Relaxed surfaces of Cu5V2O10 (P21/c)

Miller indices refer to the conventional cell with roughly a = 8.4 Å, b = 6.1 Å, c = 16.2 Å, beta = 108.1°. A slab's termination, or an adsorbate's site, needn't be the most stable one. Unless it was free, the lattice is the bulk crystal's, which may come from another functional.

A (001) slab (20 Cu, 40 O and 8 V atoms), relaxed in r2SCAN:
68
Lattice="6.1682 0 0 -0.0069 8.376 0 0 0 29.3646" pbc="T T F"
O 4.981 0.979 7.377
O 5.03 4.697 7.422
Cu 4.949 2.84 7.547
O 3.155 3.201 8.321
Cu 3.509 5.149 8.391
O 0.26 7.141 8.408
Cu 0.277 5.126 8.529
O 3.741 7.095 8.585
V 5.074 8.197 8.595
O 0.378 3.037 8.808
V 1.983 2.526 9.403
O 1.917 5.459 9.412
O 2.077 0.876 9.471
Cu 1.942 7.383 9.464
O 5.219 0.751 10.082
Cu 5.392 2.652 10.379
O 5.209 4.546 10.525
O 2.138 3.154 10.993
Cu 2.302 5.058 11.242
O 2.084 6.958 11.53
O 5.225 6.858 11.915
Cu 4.941 0.337 12.002
V 5.112 5.222 12.105
O 4.946 2.262 12.207
O 3.533 4.753 12.729
O 0.758 0.697 12.923
O 0.263 4.53 13.049
V 1.938 7.827 13.016
Cu 0.474 2.569 13.102
O 3.511 0.185 13.351
Cu 3.549 2.819 13.352
O 1.909 3.01 14.282
O 1.53 6.792 14.256
Cu 1.647 4.917 14.379
Cu 4.546 0.171 14.969
O 4.283 2.077 15.068
O 4.662 6.672 15.099
Cu 2.645 2.27 16
O 2.682 4.902 15.999
Cu 5.722 2.517 16.245
O 5.937 0.559 16.294
V 4.248 5.635 16.336
O 5.435 4.389 16.426
O 2.662 0.339 16.625
O 1.246 2.826 17.144
V 1.075 8.242 17.244
Cu 1.249 4.751 17.345
O 0.964 6.606 17.437
O 4.114 6.509 17.819
Cu 3.887 0.03 18.114
O 4.052 1.931 18.366
O 0.974 0.542 18.822
Cu 0.799 2.434 18.971
O 0.977 4.336 19.269
O 4.115 4.215 19.877
Cu 4.244 6.082 19.891
O 4.272 8.005 19.945
V 4.212 2.566 19.952
O 5.818 2.057 20.546
V 1.113 5.266 20.755
O 2.444 6.371 20.761
Cu 5.911 8.334 20.828
O 5.927 6.318 20.948
O 3.044 1.89 21.04
Cu 2.681 8.315 20.966
Cu 1.249 2.251 21.81
O 1.164 0.393 21.927
O 1.218 4.108 21.975

A (001) slab with H2O added as an adsorbate (20 Cu, 2 H, 41 O and 8 V atoms), relaxed in r2SCAN with the first 51 atoms held:
71
Lattice="6.1682 0 0 -0.0069 8.376 0 0 0 29.3646" pbc="T T F"
O 4.981 0.979 6.127
O 5.03 4.697 6.172
Cu 4.949 2.84 6.297
O 3.155 3.201 7.071
Cu 3.509 5.149 7.141
O 0.26 7.141 7.158
Cu 0.277 5.126 7.279
O 3.741 7.095 7.335
V 5.074 8.197 7.345
O 0.378 3.037 7.558
O 2.077 0.876 8.221
V 1.983 2.526 8.153
O 1.917 5.459 8.162
Cu 1.942 7.383 8.214
O 5.219 0.751 8.832
Cu 5.392 2.652 9.129
O 5.209 4.546 9.275
O 2.138 3.154 9.743
Cu 2.302 5.058 9.992
O 2.084 6.958 10.28
O 5.225 6.858 10.665
Cu 4.941 0.337 10.752
V 5.112 5.222 10.855
O 4.946 2.262 10.957
O 3.533 4.753 11.479
O 0.758 0.697 11.673
O 0.263 4.53 11.799
V 1.938 7.827 11.766
Cu 0.474 2.569 11.852
O 3.511 0.185 12.101
Cu 3.549 2.819 12.102
O 1.909 3.01 13.032
O 1.53 6.792 13.006
Cu 1.647 4.917 13.129
Cu 4.546 0.171 13.719
O 4.283 2.077 13.818
O 4.662 6.672 13.849
O 2.682 4.902 14.749
Cu 2.645 2.27 14.75
O 5.937 0.559 15.044
Cu 5.722 2.517 14.995
V 4.248 5.635 15.086
O 5.435 4.389 15.176
O 2.662 0.339 15.375
O 1.246 2.826 15.894
V 1.075 8.242 15.994
Cu 1.249 4.751 16.095
O 0.964 6.606 16.187
O 4.114 6.509 16.569
Cu 3.887 0.03 16.864
O 4.052 1.931 17.116
O 0.991 0.54 17.575
Cu 0.826 2.434 17.742
O 1.022 4.332 18.034
O 4.167 4.221 18.625
Cu 4.304 6.092 18.625
V 4.22 2.567 18.695
O 4.313 8.016 18.688
O 5.806 2.047 19.282
V 1.163 5.28 19.505
O 2.487 6.384 19.481
Cu 5.958 8.364 19.569
O 5.969 6.326 19.704
Cu 2.705 8.323 19.693
O 3.008 1.913 19.777
O 1.209 0.354 20.704
Cu 1.355 2.245 20.773
O 1.314 4.161 20.76
H 5.417 1.907 22.208
H 5.937 3.37 22.205
O 0.035 2.449 22.338

A (001) slab with NH3 added as an adsorbate (20 Cu, 3 H, 1 N, 40 O and 8 V atoms), relaxed in r2SCAN with the first 51 atoms held:
72
Lattice="6.1682 0 0 -0.0069 8.376 0 0 0 29.3646" pbc="T T F"
O 4.981 0.979 6.127
O 5.03 4.697 6.172
Cu 4.949 2.84 6.297
O 3.155 3.201 7.071
Cu 3.509 5.149 7.141
O 0.26 7.141 7.158
Cu 0.277 5.126 7.279
O 3.741 7.095 7.335
V 5.074 8.197 7.345
O 0.378 3.037 7.558
O 2.077 0.876 8.221
V 1.983 2.526 8.153
O 1.917 5.459 8.162
Cu 1.942 7.383 8.214
O 5.219 0.751 8.832
Cu 5.392 2.652 9.129
O 5.209 4.546 9.275
O 2.138 3.154 9.743
Cu 2.302 5.058 9.992
O 2.084 6.958 10.28
O 5.225 6.858 10.665
Cu 4.941 0.337 10.752
V 5.112 5.222 10.855
O 4.946 2.262 10.957
O 3.533 4.753 11.479
O 0.758 0.697 11.673
O 0.263 4.53 11.799
V 1.938 7.827 11.766
Cu 0.474 2.569 11.852
O 3.511 0.185 12.101
Cu 3.549 2.819 12.102
O 1.909 3.01 13.032
O 1.53 6.792 13.006
Cu 1.647 4.917 13.129
Cu 4.546 0.171 13.719
O 4.283 2.077 13.818
O 4.662 6.672 13.849
O 2.682 4.902 14.749
Cu 2.645 2.27 14.75
O 5.937 0.559 15.044
Cu 5.722 2.517 14.995
V 4.248 5.635 15.086
O 5.435 4.389 15.176
O 2.662 0.339 15.375
O 1.246 2.826 15.894
V 1.075 8.242 15.994
Cu 1.249 4.751 16.095
O 0.964 6.606 16.187
O 4.114 6.509 16.569
Cu 3.887 0.03 16.864
O 4.052 1.931 17.116
O 0.998 0.54 17.576
Cu 0.835 2.434 17.745
O 1.036 4.33 18.038
O 4.182 4.225 18.622
Cu 4.329 6.096 18.621
V 4.224 2.57 18.692
O 4.336 8.021 18.684
O 5.808 2.045 19.276
V 1.188 5.283 19.507
O 2.504 6.396 19.467
Cu 5.981 8.361 19.567
O 5.985 6.325 19.715
Cu 2.726 8.329 19.688
O 3.014 1.925 19.787
O 1.234 0.344 20.711
Cu 1.361 2.253 20.811
O 1.374 4.18 20.765
H 5.229 2.337 21.745
N 6.114 2.339 22.244
H 0.01 3.203 22.767
H 6.131 1.542 22.868

A (001) slab with NH3 added as an adsorbate (20 Cu, 3 H, 1 N, 40 O and 8 V atoms), relaxed in r2SCAN with the first 51 atoms held:
72
Lattice="6.1682 0 0 -0.0069 8.376 0 0 0 29.3646" pbc="T T F"
O 4.981 0.979 6.127
O 5.03 4.697 6.172
Cu 4.949 2.84 6.297
O 3.155 3.201 7.071
Cu 3.509 5.149 7.141
O 0.26 7.141 7.158
Cu 0.277 5.126 7.279
O 3.741 7.095 7.335
V 5.074 8.197 7.345
O 0.378 3.037 7.558
O 2.077 0.876 8.221
V 1.983 2.526 8.153
O 1.917 5.459 8.162
Cu 1.942 7.383 8.214
O 5.219 0.751 8.832
Cu 5.392 2.652 9.129
O 5.209 4.546 9.275
O 2.138 3.154 9.743
Cu 2.302 5.058 9.992
O 2.084 6.958 10.28
O 5.225 6.858 10.665
Cu 4.941 0.337 10.752
V 5.112 5.222 10.855
O 4.946 2.262 10.957
O 3.533 4.753 11.479
O 0.758 0.697 11.673
O 0.263 4.53 11.799
V 1.938 7.827 11.766
Cu 0.474 2.569 11.852
O 3.511 0.185 12.101
Cu 3.549 2.819 12.102
O 1.909 3.01 13.032
O 1.53 6.792 13.006
Cu 1.647 4.917 13.129
Cu 4.546 0.171 13.719
O 4.283 2.077 13.818
O 4.662 6.672 13.849
O 2.682 4.902 14.749
Cu 2.645 2.27 14.75
O 5.937 0.559 15.044
Cu 5.722 2.517 14.995
V 4.248 5.635 15.086
O 5.435 4.389 15.176
O 2.662 0.339 15.375
O 1.246 2.826 15.894
V 1.075 8.242 15.994
Cu 1.249 4.751 16.095
O 0.964 6.606 16.187
O 4.114 6.509 16.569
Cu 3.887 0.03 16.864
O 4.052 1.931 17.116
O 0.974 0.538 17.576
Cu 0.829 2.432 17.743
O 0.974 4.335 18.032
Cu 4.152 6.084 18.638
V 4.207 2.559 18.701
O 4.084 4.213 18.655
O 4.19 8.007 18.7
O 5.836 2.054 19.323
V 1.044 5.279 19.513
O 5.866 6.342 19.648
O 2.391 6.371 19.582
Cu 5.848 8.331 19.563
O 3.016 1.888 19.733
Cu 2.59 8.345 19.706
O 1.076 0.343 20.716
Cu 1.001 2.252 20.788
O 1.027 4.168 20.778
H 3.021 2.364 22.132
N 2.075 2.267 22.486
H 1.998 1.391 22.986
H 1.872 3.052 23.091
